Relaxed surfaces of SnSiO3 (P2/c)

Miller indices refer to the conventional cell with roughly a = 11.5 Å, b = 7.0 Å, c = 13.0 Å, beta = 121.3°. A slab's termination, or an adsorbate's site, needn't be the most stable one. Unless it was free, the lattice is the bulk crystal's, which may come from another functional.

A (11-2) slab (180 O, 60 Si and 60 Sn atoms), relaxed in PBEsol:
300
Lattice="13.3416 0 0 0.4188 13.9497 0 0 0 37.9485" pbc="T T F"
O 10.549 4.131 7.164
Sn 0.575 8.452 7.262
Sn 6.071 1.603 7.541
Sn 11.367 6.058 7.52
Sn 2.41 0.667 7.767
O 5.986 3.609 7.779
O 3.123 5.728 7.925
Sn 4.507 7.233 7.87
O 11.522 11.912 7.887
O 2.507 8.912 8.018
Sn 12.567 13.646 8.101
O 9.673 7.024 8.289
O 9.98 9.802 8.256
O 0.654 6.757 8.526
O 1.109 4.09 8.593
O 12.664 9.525 8.646
O 4.101 1.594 8.669
Si 10.885 3.635 8.659
Si 11.414 10.507 8.654
O 12.163 2.563 8.766
Si 1.776 5.598 8.806
Si 9.419 8.433 8.975
O 1.042 1.466 9.165
Si 5.936 4.274 9.243
O 7.455 1.305 9.262
O 9.674 2.762 9.337
O 5.947 5.906 9.309
O 7.807 8.444 9.306
O 2.876 13.203 9.304
Si 0.29 2.936 9.401
O 11.401 4.981 9.425
O 5.553 12.645 9.391
Si 2.923 9.214 9.563
O 3.69 10.667 9.611
O 4.06 8.03 9.895
Si 4.082 12.222 9.877
Sn 7.596 13.077 9.989
Si 8.272 2.496 10.079
O 4.672 3.693 10.148
O 7.311 3.833 10.055
O 12.703 13.191 10.091
Si 4.162 2.136 10.228
O 2.118 5.783 10.413
Sn 7.772 6.525 10.445
O 11.099 10.99 10.402
O 10.152 8.539 10.488
O 1.713 9.118 10.636
Sn 6.616 9.803 10.598
O 5.293 1.211 10.939
O 0.22 3.226 11.016
Sn 1.387 0.316 11.121
O 2.809 1.972 11.087
Sn 0.497 7.41 11.102
Si 11.574 12.561 11.065
O 10.221 13.415 11.157
Si 10.03 9.928 11.323
Sn 3.888 6.365 11.42
O 8.55 10.545 11.383
O 3.861 12.482 11.497
O 8.558 2.28 11.684
O 6.8 8.031 11.867
O 7.582 13.926 12.089
Sn 11.774 4.248 12.163
Si 5.84 0.89 12.441
Sn 1.881 3.634 12.457
O 6.111 11.428 12.486
O 12.238 12.192 12.498
O 2.291 7.248 12.576
O 13.193 9.054 12.711
Sn 1.434 10.556 12.72
O 10.629 9.795 12.81
Si 4.81 12.326 12.825
Sn 9.134 0.495 12.895
Sn 7.573 3.785 13.109
O 5.2 13.878 13.241
O 6.029 2.264 13.265
O 13.487 4.954 13.291
O 1.019 1.966 13.399
O 8.619 7.167 13.522
O 11.269 7.344 13.539
Si 7.205 7.995 13.471
Si 11.815 8.894 13.54
Sn 7.846 11.398 13.74
O 11.818 2.744 13.924
O 10.094 5.004 13.994
O 3.884 11.727 14.01
O 12.566 0.179 14.069
Si 2.244 7.689 14.141
O 7.288 9.454 14.129
Si 12.495 12.579 14.099
Si 9.973 6.611 14.247
Si 13.05 1.714 14.303
O 4.94 4.798 14.268
O 6.103 7.135 14.297
O 2.219 9.306 14.314
O 0.372 11.587 14.576
O 8.396 2.673 14.723
Sn 4.306 2.895 14.811
Si 0.354 5.505 14.822
O 0.875 7.068 14.824
O 3.546 7.065 14.927
Si 4.963 6.223 15.006
O 11.159 12.444 14.979
O 11.924 9.442 15.065
O 6.991 0.48 15.4
O 6.358 11.955 15.398
Sn 3.005 13.561 15.427
O 1.608 4.64 15.462
Sn 4.68 10.407 15.473
Sn 10.78 3.742 15.599
O 12.358 5.359 15.73
Si 7.42 2.013 15.849
O 9.91 6.95 15.847
O 13.299 1.911 15.921
Sn 10.228 10.877 15.985
O 6.072 2.913 16.088
Sn 0.362 10.019 16.11
Si 6.373 13.398 16.167
O 4.472 0.107 16.305
O 5.25 6.119 16.632
O 3.334 11.722 16.657
O 3.658 3.807 16.87
Si 2.182 4.491 17
Sn 8.148 7.868 17.04
O 2.086 0.969 17.222
Sn 11.64 7.043 17.159
O 8.246 1.895 17.259
O 11.974 10.951 17.28
Si 0.751 1.901 17.35
O 9.52 12.563 17.427
Sn 10.666 0.21 17.529
O 6.921 13.257 17.71
O 1.155 3.447 17.757
O 2.247 5.9 17.811
Sn 5.526 4.241 17.862
Sn 3.897 7.407 17.854
O 9.893 8.494 18.089
O 10.714 5.506 18.193
O 5.021 10.755 18.349
Si 3.622 11.627 18.279
Si 8.182 12.411 18.342
O 7.685 10.838 18.371
Sn 3.846 1.024 18.486
O 13.129 1.342 18.539
O 8.157 6.313 18.663
O 6.449 8.55 18.825
Si 8.456 2.204 18.865
O 1.239 8.404 18.943
Si 11.913 11.298 18.876
O 8.928 3.753 18.974
O 2.467 10.727 18.974
O 3.695 13.051 19.005
Si 9.4 5.301 19.084
Si 6.362 10.157 19.073
O 11.826 12.904 19.123
O 9.699 1.192 19.285
O 4.727 6.163 19.41
Sn 0.668 6.482 19.462
Si 10.093 9.044 19.606
O 10.59 10.617 19.578
O 13.254 10.7 19.6
Si 1.311 9.828 19.67
O 7.142 1.999 19.756
O 8.381 12.961 19.86
Sn 0.617 0.099 20.094
O 2.267 1.605 20.137
Sn 12.33 3.264 20.087
O 3.36 4.058 20.192
O 11.353 8.198 20.239
Sn 7.19 7.296 20.42
O 8.755 8.891 20.522
Si 3.763 5.604 20.598
O 9.61 5.61 20.69
O 2.429 6.536 20.727
O 6.301 10.504 20.668
Sn 6.216 0.462 20.789
Si 2.332 3.014 20.948
Sn 10.127 13.586 20.909
O 0.856 3.698 21.079
O 12.606 1.387 21.316
O 1.599 9.733 21.292
O 13.384 7.398 21.643
Si 11.902 8.057 21.782
Sn 4.571 11.435 21.838
O 11.784 4.592 21.861
O 4.557 5.594 22.028
Sn 8.047 10.578 21.963
O 7.946 0.555 22.102
Si 10.436 5.492 22.099
O 5.498 2.146 22.219
Sn 7.076 3.763 22.349
O 2.906 2.865 22.487
O 10.865 7.025 22.548
Sn 1.928 7.893 22.522
Sn 13.594 11.048 22.476
O 11.916 9.5 22.551
Si 12.893 1.282 22.943
O 6.351 12.013 22.883
O 0.969 0.44 23.022
O 7.115 9.011 22.97
O 3.639 0.437 23.125
Si 4.161 2 23.126
Sn 0.208 4.61 23.137
O 9.46 4.832 23.226
O 4.562 9.868 23.373
Si 4.806 5.791 23.646
O 2.714 12.149 23.635
O 11.752 0.37 23.651
Si 7.883 0.894 23.702
O 12.916 2.707 23.681
Si 5.78 8.876 23.85
O 10.987 12.001 23.819
Si 2.689 13.766 23.807
O 5.29 7.326 23.88
O 1.049 9.728 23.938
O 7.762 2.501 23.954
O 6.038 4.761 24.024
Sn 10.429 10.057 24.208
O 6.586 0.161 24.41
O 9.237 0.339 24.426
Si 6.459 12.561 24.408
O 3.495 5.539 24.55
Si 11.07 13.46 24.478
O 4.369 2.551 24.657
O 11.827 5.241 24.684
O 13.074 7.577 24.707
Sn 10.283 3.721 24.84
Sn 8.722 7.01 25.054
Si 13.465 9.128 25.124
O 7.645 11.66 25.138
Sn 3.499 10.899 25.228
O 5.081 12.401 25.237
O 2.224 0.258 25.373
Sn 2.633 3.871 25.492
Si 12.016 6.615 25.507
O 6.037 9.263 25.45
O 12.164 10.027 25.462
Sn 6.082 3.257 25.785
O 10.693 7.529 25.859
O 11.474 13.424 26.081
O 9.298 5.226 26.265
Sn 0.627 1.14 26.528
O 1.072 8.973 26.451
O 9.725 10.91 26.566
Si 8.244 11.527 26.626
Sn 4.018 0.095 26.847
Sn 3.127 7.189 26.827
O 8.054 8.04 26.792
O 4.294 4.279 26.932
O 1.706 5.533 26.862
Si 6.7 8.893 26.884
O 12.563 6.294 27.009
O 3.22 12.337 27.313
Sn 11.659 11.652 27.35
Sn 10.084 0.98 27.503
O 2.396 1.722 27.536
O 7.176 10.465 27.546
O 8.123 12.916 27.461
Si 0.352 5.369 27.72
O 13.184 3.812 27.801
O 10.544 3.672 27.893
Si 9.584 5.009 27.87
O 5.571 8.264 27.857
Sn 10.679 8.378 27.96
Si 0.851 9.233 28.072
O 0.873 13.425 28.053
O 1.243 10.788 28.337
Si 2.01 12.241 28.386
O 6.455 2.524 28.523
Si 4.224 4.569 28.548
O 11.909 1.599 28.639
O 8.182 4.743 28.611
O 2.057 8.252 28.645
O 12.722 8.809 28.558
O 10.468 13.011 28.643
Si 11.92 3.231 28.706
O 10.401 6.2 28.687
O 3.472 6.039 28.784
Si 8.855 13.022 28.974
Si 2.738 1.907 29.142
O 5.693 4.943 29.182
Si 6.971 3.87 29.289
O 0.414 5.911 29.279
Si 6.86 10.948 29.295
O 5.611 11.93 29.302
O 3.861 0.748 29.422
O 3.406 3.415 29.355
O 8.183 0.481 29.66
O 8.295 11.653 29.693
Sn 5.707 7.808 29.848
O 2.426 12.543 29.93
O 1.392 1.777 30.024
Sn 0.007 0.273 30.078
O 6.753 9.543 30.062
O 11.87 3.896 30.169
Sn 2.104 6.838 30.182
Sn 6.489 1.447 30.428
Sn 11.785 5.902 30.408
Sn 4.358 13.003 30.687
O 7.307 3.374 30.784

A (010) slab (72 O, 24 Si and 24 Sn atoms), relaxed in PBEsol with the first 58 atoms held:
120
Lattice="11.3857 0 0 4.7385 11.1334 0 0 0 28.8698" pbc="T T F"
O 1.763 1.855 11.504
O 6.299 3.711 11.504
Si 9.011 6.719 11.599
Si 15.175 9.981 11.599
O 7.48 1.148 11.901
Sn 5.425 1.865 11.858
Sn 2.637 3.702 11.858
O 11.967 4.419 11.901
Sn 4.889 6.69 12.198
Sn 7.912 10.01 12.198
O 14.148 6.842 12.315
O 10.038 9.858 12.315
O 8.113 7.781 12.496
O 4.688 8.919 12.496
O 9.962 5.979 12.726
O 14.224 10.722 12.726
O 12.093 8.35 12.864
Si 8.216 0.501 13.207
Si 11.232 5.066 13.207
Si 13.171 7.302 13.532
Si 11.016 9.398 13.532
O 5.921 2.401 14.094
O 2.141 3.166 14.094
O 12.274 6.021 14.054
O 11.912 10.68 14.054
O 8.727 1.667 14.225
Sn 11.656 1.959 14.164
Sn 7.791 3.608 14.164
O 10.721 3.9 14.225
O 5.403 7.233 14.645
O 7.397 9.467 14.645
Sn 8.333 7.526 14.706
Sn 4.468 9.174 14.706
O 4.212 0.454 14.815
O 3.85 5.113 14.815
O 13.983 7.968 14.775
O 10.203 8.733 14.775
Si 5.108 1.736 15.338
Si 2.954 3.831 15.338
Si 4.892 6.067 15.663
Si 7.908 10.633 15.663
O 4.031 2.783 16.006
O 1.9 0.412 16.143
O 6.162 5.155 16.143
O 11.437 2.215 16.374
O 8.011 3.352 16.374
O 6.086 1.275 16.555
O 1.976 4.291 16.555
Sn 8.212 1.124 16.671
Sn 11.236 4.443 16.671
O 4.157 6.715 16.968
Sn 13.487 7.432 17.012
Sn 10.699 9.269 17.012
O 8.644 9.985 16.968
Si 0.949 1.152 17.271
Si 7.113 4.414 17.271
O 9.825 7.422 17.366
O 14.361 9.278 17.366
Sn 1.123 1.027 6.971
Sn 6.939 4.539 6.971
O 5.706 6.258 7.2
O 7.094 10.442 7.2
O 2.178 2.81 7.282
O 5.884 2.757 7.282
O 4.443 0.559 8.015
O 3.619 5.008 8.015
Si 5.197 1.933 8.479
Si 2.865 3.634 8.479
Si 4.926 5.841 8.546
Si 7.874 10.86 8.546
O 1.88 0.69 9.175
O 6.183 4.876 9.175
O 4.031 2.783 9.281
O 6.209 1.466 9.679
O 11.108 2.177 9.714
O 8.34 3.39 9.714
O 1.853 4.1 9.679
Sn 8.313 1.307 9.778
Sn 11.135 4.259 9.778
O 4.391 6.818 9.768
O 8.409 9.882 9.768
Sn 13.711 7.365 10.05
Sn 10.476 9.335 10.05
Si 0.851 1.212 10.368
Si 7.212 4.355 10.368
O 9.906 7.43 10.476
O 14.28 9.27 10.476
O 7.967 5.673 10.957
O 4.834 11.028 10.957
O 11.29 0.106 17.913
O 8.158 5.461 17.913
O 1.844 1.864 18.394
O 6.218 3.703 18.394
Si 8.913 6.778 18.502
Si 15.274 9.922 18.502
Sn 5.648 1.798 18.82
Sn 2.414 3.768 18.82
O 7.715 1.251 19.102
O 11.733 4.315 19.102
Sn 4.989 6.874 19.092
Sn 7.812 9.826 19.092
O 14.271 7.033 19.191
O 7.784 7.743 19.156
O 5.016 8.957 19.156
O 9.915 9.667 19.191
O 12.093 8.35 19.589
O 9.942 6.257 19.695
O 14.245 10.443 19.695
Si 8.25 0.274 20.323
Si 11.198 5.293 20.323
Si 13.259 7.5 20.391
Si 10.927 9.201 20.391
O 12.505 6.126 20.855
O 11.681 10.575 20.855
O 13.946 8.324 21.587
O 10.24 8.376 21.587
O 9.03 0.691 21.67
O 10.418 4.876 21.67
Sn 9.185 6.594 21.898
Sn 15.001 10.106 21.898

A (012) slab (108 O, 36 Si and 36 Sn atoms), relaxed in PBEsol with the first 94 atoms held:
180
Lattice="11.3857 0 0 4.7385 17.8159 0 0 0 29.6571" pbc="T T F"
Sn 13.487 10.776 11.376
O 4.031 3.228 11.464
Si 11.232 6.839 11.498
O 7.397 13.896 11.486
O 9.825 10.494 11.59
Si 9.011 9.127 11.783
Si 2.954 4.404 11.865
O 9.962 7.785 11.91
O 12.219 17.796 11.969
O 8.011 3.296 12.138
Sn 4.889 8.642 12.135
O 11.912 15.115 12.064
O 1.763 0.733 12.272
O 2.762 8.645 12.326
Si 12.954 16.373 12.279
Sn 5.425 0.463 12.501
O 3.85 5.613 12.539
O 12.274 6.774 12.772
Sn 10.699 11.924 12.81
O 1.976 3.741 12.985
O 14.361 11.653 13.039
Si 7.908 13.83 13.032
Sn 11.236 3.745 13.176
O 8.113 9.091 13.173
O 8.95 15.088 13.248
O 8.644 12.406 13.343
O 6.162 4.602 13.402
Si 13.171 7.983 13.446
Si 7.113 3.259 13.528
O 6.299 1.893 13.721
Si 4.892 5.548 13.814
O 12.093 9.159 13.847
O 13.465 16.307 13.825
Sn 2.637 1.611 13.935
O 6.639 14.025 14.045
Sn 5.009 16.537 14.015
O 5.403 7.071 14.088
O 4.688 9.802 14.061
Si 3.789 11.166 14.33
O 10.659 16.868 14.317
Sn 8.333 7.206 14.355
O 0.582 2.025 14.522
Si 9.847 15.481 14.575
O 2.597 7.428 14.743
O 10.038 10.53 14.681
Sn 7.912 10.716 14.727
O 8.062 3.479 14.829
O 4.738 12.387 14.829
Sn 12.951 14.057 14.931
O 6.88 17.345 14.914
O 10.824 14.243 14.976
O 4.157 4.933 15.135
Si 11.016 9.292 15.082
O 10.203 7.906 15.34
Si 5.687 13.608 15.327
Sn 12.53 17.568 15.303
Sn 4.468 8.236 15.642
O 14.224 10.748 15.612
O 4.789 14.972 15.596
O 15.459 17.703 15.569
Sn 2.102 5.347 15.722
Si 11.232 1.41 15.844
O 7.397 8.466 15.832
O 8.77 15.614 15.81
O 9.825 5.064 15.936
Si 9.011 3.698 16.129
Si 7.692 16.791 16.211
O 9.962 2.355 16.255
O 12.219 12.367 16.315
O 11.912 9.685 16.409
Sn 4.889 3.212 16.481
O 12.75 15.682 16.484
Si 12.954 10.943 16.625
O 6.502 13.12 16.618
O 2.762 3.216 16.672
Sn 10.164 12.849 16.847
O 3.85 0.183 16.885
O 0.888 1.345 17.118
Sn 10.699 6.495 17.156
O 6.715 16.128 17.331
O 2.975 6.224 17.385
Si 7.908 8.401 17.378
O 8.113 3.662 17.519
Sn 4.588 16.132 17.522
O 8.95 9.659 17.594
O 8.644 6.977 17.688
O 10.9 16.989 17.748
Si 1.785 2.554 17.792
Si 11.852 15.646 17.874
O 11.037 14.28 18.067
Si 4.892 0.119 18.159
O 12.093 3.73 18.193
O 13.465 10.878 18.171
Sn 7.375 13.997 18.281
Sn 3.384 12.081 6.582
O 3.07 0.462 7.616
O 13.987 13.526 7.692
O 4.109 10.94 8.031
O 7.352 7.212 8.327
Sn 5.647 5.982 8.43
Sn 8.32 16.436 8.626
O 4.181 2.611 8.926
Si 3.203 1.272 9.004
O 6.09 9.565 9.006
Si 13.972 14.059 9.22
O 15.119 15.295 9.292
O 13.71 17.623 9.336
Si 4.983 10.723 9.38
Si 6.866 8.227 9.518
O 12.461 14.598 9.547
O 1.775 1.818 9.691
Sn 11.674 4.004 9.745
O 6.035 4.34 9.942
O 5.725 12.054 9.949
Sn 8.661 13.376 9.878
O 3.745 0.102 10.027
Sn 2.585 7.165 10.034
O 9.93 15.322 9.962
Si 14.864 16.76 10.027
Si 5.108 2.985 10.222
O 5.73 7.181 10.197
O 11.998 7.455 10.201
O 14.369 12.923 10.328
O 4.843 17.653 10.334
Sn 8.194 1.488 10.366
O 8.022 8.741 10.532
O 6.061 1.751 10.629
O 2.186 5.033 10.563
O 4.015 10.111 10.586
Si 11.233 14.594 10.626
O 10.553 13.125 10.949
Si 0.926 1.13 10.958
O 10.745 5.291 11.226
O 11.347 2.482 11.271
Sn 7.634 5.178 11.26
Sn 4.852 13.302 11.329
O 14.362 16.235 11.499
O 6.5 8.539 18.158
Sn 4.625 11.47 18.329
O 5.379 1.666 18.431
Sn 8.49 1.779 18.398
O 4.777 4.475 18.386
Si 3.812 5.828 18.699
O 10.31 11.649 18.708
O 10.063 5.206 19.028
Si 9.63 10.18 19.031
O 2.552 1.925 19.094
O 5.463 14.663 19.072
O 12.841 16.033 19.125
Sn 7.93 5.47 19.291
O 4.634 7.12 19.323
O 6.493 11.851 19.33
Si 11.016 3.973 19.435
O 8.865 17.318 19.456
O 15.134 17.592 19.459
O 12.38 6.855 19.628
Si 5.999 8.013 19.63
Sn 6.892 17.608 19.624
O 10.089 2.618 19.715
O 10.933 9.452 19.696
O 3.751 12.72 19.705
Sn 12.202 11.399 19.779
Sn 4.45 2.953 19.912
O 2.963 5.14 19.966
O 8.402 10.176 20.11
Si 13.997 16.546 20.138
O 7.152 7.15 20.321
Si 4.493 14.05 20.277
O 5.743 9.479 20.365
Si 6.89 10.714 20.437
O 11.943 4.347 20.731
Si 1.535 5.687 20.652
O 14.772 15.208 20.651
Sn 12.546 8.339 21.026
Sn 10.477 0.976 21.226
O 13.511 17.562 21.329
O 5.366 13.831 21.627
O 13.053 6.498 22.039
O 6.876 11.247 21.966
Sn 6.104 12.698 23.075

A (011) slab (72 O, 24 Si and 24 Sn atoms), relaxed in PBEsol with the first 43 atoms held:
120
Lattice="11.3857 0 0 4.7385 13.1269 0 0 0 27.4857" pbc="T T F"
O 1.976 4.359 11.916
O 5.403 7.866 11.855
O 6.162 5.309 12.025
Sn 11.236 4.425 12.095
Si 4.892 6.338 12.1
Sn 8.333 8.081 12.062
Si 11.016 10.291 12.058
O 14.224 11.841 12.076
O 7.48 0.474 12.202
O 1.763 1.284 12.24
O 13.983 8.419 12.355
Sn 5.425 1.105 12.545
Si 7.113 4.084 12.588
O 10.203 9.068 12.76
Sn 4.468 9.48 12.935
O 7.397 9.76 13.038
Si 12.954 12.36 12.967
O 6.299 2.858 13.223
O 11.912 11.101 13.18
Sn 2.637 2.663 13.518
O 4.157 6.195 13.551
O 8.062 4.721 13.743
O 11.967 3.248 13.935
Sn 13.487 6.78 13.967
O 9.825 6.584 14.263
O 8.95 11.468 14.306
O 13.465 12.81 14.447
Si 7.908 10.21 14.519
Sn 5.009 13.09 14.551
O 5.921 0.375 14.726
Si 9.011 5.359 14.897
Sn 10.699 8.338 14.94
O 2.141 1.023 15.131
O 2.975 8.158 15.246
O 8.644 8.969 15.283
Sn 7.791 1.361 15.424
Si 11.232 3.105 15.386
Sn 4.889 5.017 15.39
O 6.639 10.729 15.41
Si 9.847 12.278 15.428
O 9.962 4.134 15.461
O 10.721 1.577 15.631
O 2.762 5.084 15.57
O 7.5 13.111 7.226
Sn 8.957 11.547 7.397
O 8.28 9.563 7.87
O 11.682 6.772 8.117
Sn 11.823 4.636 8.178
O 4.202 1.924 8.493
Si 3.085 0.716 8.634
Sn 13.006 10.361 8.712
O 5.956 3.998 8.87
Sn 7.775 5.001 8.973
O 7.386 7.147 8.987
Si 8.327 8.509 9.075
O 2.183 4.776 9.229
O 14.347 11.713 9.398
O 8.578 12.534 9.38
O 1.85 1.3 9.535
Si 5.079 2.818 9.55
Si 11.026 6.889 9.577
O 9.824 8.037 9.654
Sn 5.307 8.725 9.72
O 14.106 8.8 9.658
O 10.56 5.357 9.942
Sn 8.152 1.74 10.441
O 6.039 1.795 10.426
O 7.66 9.322 10.399
Si 2.938 4.635 10.614
O 4.033 3.41 10.679
O 11.379 0.004 10.796
O 12.119 7.253 10.789
Si 15.212 11.814 10.753
Si 0.884 1.394 10.869
O 11.276 2.67 10.88
O 3.826 6.021 10.913
Si 13.171 8.475 10.948
O 12.17 9.828 10.935
O 4.742 10.451 11.027
Sn 8.009 11.689 11.231
O 8.052 3.657 11.323
O 10.034 11.278 11.286
Sn 13.037 10.717 15.986
O 8.155 5.729 16.274
Si 2.908 0.908 16.533
O 4.687 12.042 16.527
O 8.671 12.745 16.511
O 12.224 3.456 16.641
Si 3.887 8.054 16.607
O 10.917 11.662 16.553
O 4.813 6.693 16.732
O 4.841 9.387 16.739
O 3.862 2.204 16.82
Si 1.786 4.809 16.847
O 12.061 6.034 16.776
Si 5.741 10.755 16.797
O 10.079 7.71 17.133
Sn 8.003 7.861 17.063
O 13.074 12.914 17.054
O 6.221 1.161 17.572
Sn 10.986 0.639 17.712
O 1.8 0.666 17.742
Sn 8.8 4.203 17.712
Si 11.596 12.781 17.742
O 12.269 9.7 17.758
Si 11.044 6.631 17.914
O 3.005 8.035 18.008
Si 4.878 2.02 18.132
O 6.627 10.946 18.112
O 2.581 4.712 18.235
O 5.36 3.522 18.522
O 10.106 5.475 18.569
Si 13.059 8.621 18.734
Sn 4.387 5.342 18.915
O 11.981 7.384 19.011
O 4.162 1.057 19.207
O 11.529 12.198 19.213
Sn 7.472 12.617 19.337
Sn 11.213 10.27 19.816
O 13.143 9.453 20.117

A (011) slab (108 O, 36 Si and 36 Sn atoms), relaxed in PBEsol with the first 43 atoms held:
180
Lattice="11.3857 0 0 4.7385 13.1269 0 0 0 33.3839" pbc="T T F"
Si 9.011 5.359 14.897
Sn 10.699 8.338 14.94
O 2.141 1.023 15.131
O 2.975 8.158 15.246
O 8.644 8.969 15.283
Sn 7.791 1.361 15.424
Si 11.232 3.105 15.386
Sn 4.889 5.017 15.39
O 6.639 10.729 15.41
Si 9.847 12.278 15.428
O 9.962 4.134 15.461
O 10.721 1.577 15.631
O 2.762 5.084 15.57
O 8.113 5.785 16.221
Sn 12.951 11.053 16.235
O 10.824 11.243 16.216
Si 2.954 0.929 16.538
O 8.77 12.813 16.55
O 12.274 3.466 16.61
Si 3.789 8.125 16.625
O 4.789 12.136 16.561
O 4.738 9.443 16.692
O 3.85 2.293 16.774
Si 1.785 4.83 16.846
O 12.093 6.072 16.834
O 4.688 6.749 16.823
Si 5.687 10.76 16.758
Sn 7.912 7.832 17.149
O 10.038 7.642 17.167
O 12.75 13.101 17.163
O 1.976 0.674 17.814
O 5.403 4.181 17.753
O 6.162 1.625 17.923
Sn 11.236 0.741 17.994
Si 4.892 2.653 17.998
Sn 8.333 4.397 17.96
Si 11.016 6.607 17.956
O 14.224 8.156 17.974
O 12.219 9.916 18.101
O 6.502 10.727 18.138
O 2.597 4.735 18.253
Sn 10.164 10.547 18.443
Si 7.113 0.399 18.487
O 7.513 13.015 7.139
Sn 8.895 11.385 7.31
Sn 12.104 4.832 7.769
O 8.114 9.496 7.904
O 11.911 6.933 8.008
O 4.23 1.814 8.422
Si 3.121 0.592 8.554
O 5.867 3.996 8.792
Sn 12.834 10.303 8.759
Sn 7.666 5.021 8.942
O 2.324 4.764 9.012
O 7.289 7.127 9.099
Si 8.284 8.452 9.114
O 8.604 12.398 9.281
Si 11.102 6.873 9.397
O 9.823 7.892 9.428
O 1.897 1.168 9.472
Si 5.058 2.766 9.465
O 14.133 11.659 9.501
O 10.734 5.269 9.563
Sn 4.955 8.635 9.652
O 14.04 8.724 9.683
Sn 8.187 1.709 10.396
O 6.062 1.806 10.362
O 11.17 2.488 10.549
Si 2.913 4.569 10.471
O 7.914 9.302 10.505
O 3.981 3.321 10.589
O 4.723 12.981 10.644
Si 0.83 1.261 10.719
O 12.054 7.197 10.737
Si 15.124 11.732 10.771
O 3.782 5.924 10.893
O 12.121 9.784 10.934
Si 13.099 8.413 10.988
O 4.619 10.346 10.997
Sn 7.973 11.526 11.121
O 8.082 3.664 11.29
O 10.022 11.313 11.298
Sn 10.982 4.292 11.575
O 1.825 4.286 11.666
O 5.299 7.838 11.688
O 6.176 5.324 11.986
Si 4.867 6.279 12.049
Si 10.984 10.32 12.07
O 7.57 0.517 12.177
O 1.588 1.265 12.166
Sn 8.325 8.028 12.184
O 14.288 11.831 12.194
Sn 5.398 1.17 12.432
O 13.928 8.355 12.376
Si 7.137 4.103 12.553
O 10.257 9.05 12.797
Sn 4.48 9.44 12.976
Si 12.965 12.38 12.982
O 7.305 9.663 13.115
Sn 2.481 2.801 13.234
O 6.299 2.891 13.205
O 11.923 11.121 13.171
O 4.214 6.244 13.556
O 8.014 4.769 13.768
Sn 13.475 6.755 13.939
O 11.942 3.259 13.951
O 9.843 6.589 14.318
O 8.95 11.449 14.323
Sn 0.363 0.05 14.454
Si 7.895 10.203 14.514
O 13.416 12.801 14.494
O 5.933 0.382 14.775
O 10.252 5.358 18.71
Sn 4.473 5.818 18.758
Si 12.965 8.684 18.849
O 7.555 6.14 19.008
O 11.924 7.419 19.085
O 11.02 12.326 19.149
Sn 7.367 12.12 19.356
O 4.195 2.535 19.505
O 8.083 1.047 19.648
O 5.237 12.605 19.847
Sn 2.157 3.157 19.968
O 9.953 2.823 20.224
O 13.584 9.184 20.259
Sn 4.971 9.34 20.299
Si 7.985 6.469 20.534
O 9.29 7.475 20.605
O 10.65 9.812 20.634
Si 9.048 1.635 20.791
Sn 10.659 4.644 20.813
O 6.75 10.524 20.921
Sn 12.596 10.829 21.147
O 8.533 5.069 21.238
Sn 4.807 1.248 21.269
O 6.702 7.057 21.336
Si 4.614 12.47 21.326
O 2.707 1.403 21.409
O 9.935 0.371 21.471
O 2.937 4.552 21.524
Si 9.858 8.714 21.532
Sn 13 6.536 21.733
O 4.055 10.955 21.654
O 8.18 2.036 22.153
O 4.637 8.255 22.297
O 8.541 9.181 22.359
Si 7.501 10.457 22.361
O 5.622 12.901 22.524
O 12.063 2.373 22.644
O 8.516 11.726 22.637
Si 1.776 1.144 22.738
Si 5.776 7.098 22.717
O 10.946 8.191 22.671
O 4.761 2.914 22.772
Si 3.989 4.364 22.786
O 5.039 5.619 22.769
O 13.167 9.632 22.909
O 10.133 4.06 23.049
Sn 8.039 4.063 23.079
O 6.39 10.217 23.533
O 10.916 10.726 23.515
Sn 8.828 0.49 23.61
O 12.389 5.935 23.633
Sn 4.029 9.876 23.578
Si 11.748 9.317 23.663
Si 11.079 2.959 23.822
O 6.606 7.422 24.035
Si 9.528 11.535 23.976
O 2.565 1.095 24.117
O 3.156 4.418 24.212
O 10.01 13.043 24.339
O 10.118 1.808 24.447
Si 13.083 4.929 24.755
Sn 4.358 1.697 24.878
O 12.045 3.653 24.934
O 8.775 10.592 25.046
O 11.956 8.69 25.117
Sn 7.182 9.208 25.241
Sn 11.246 6.838 25.591
O 13.024 5.835 26.084
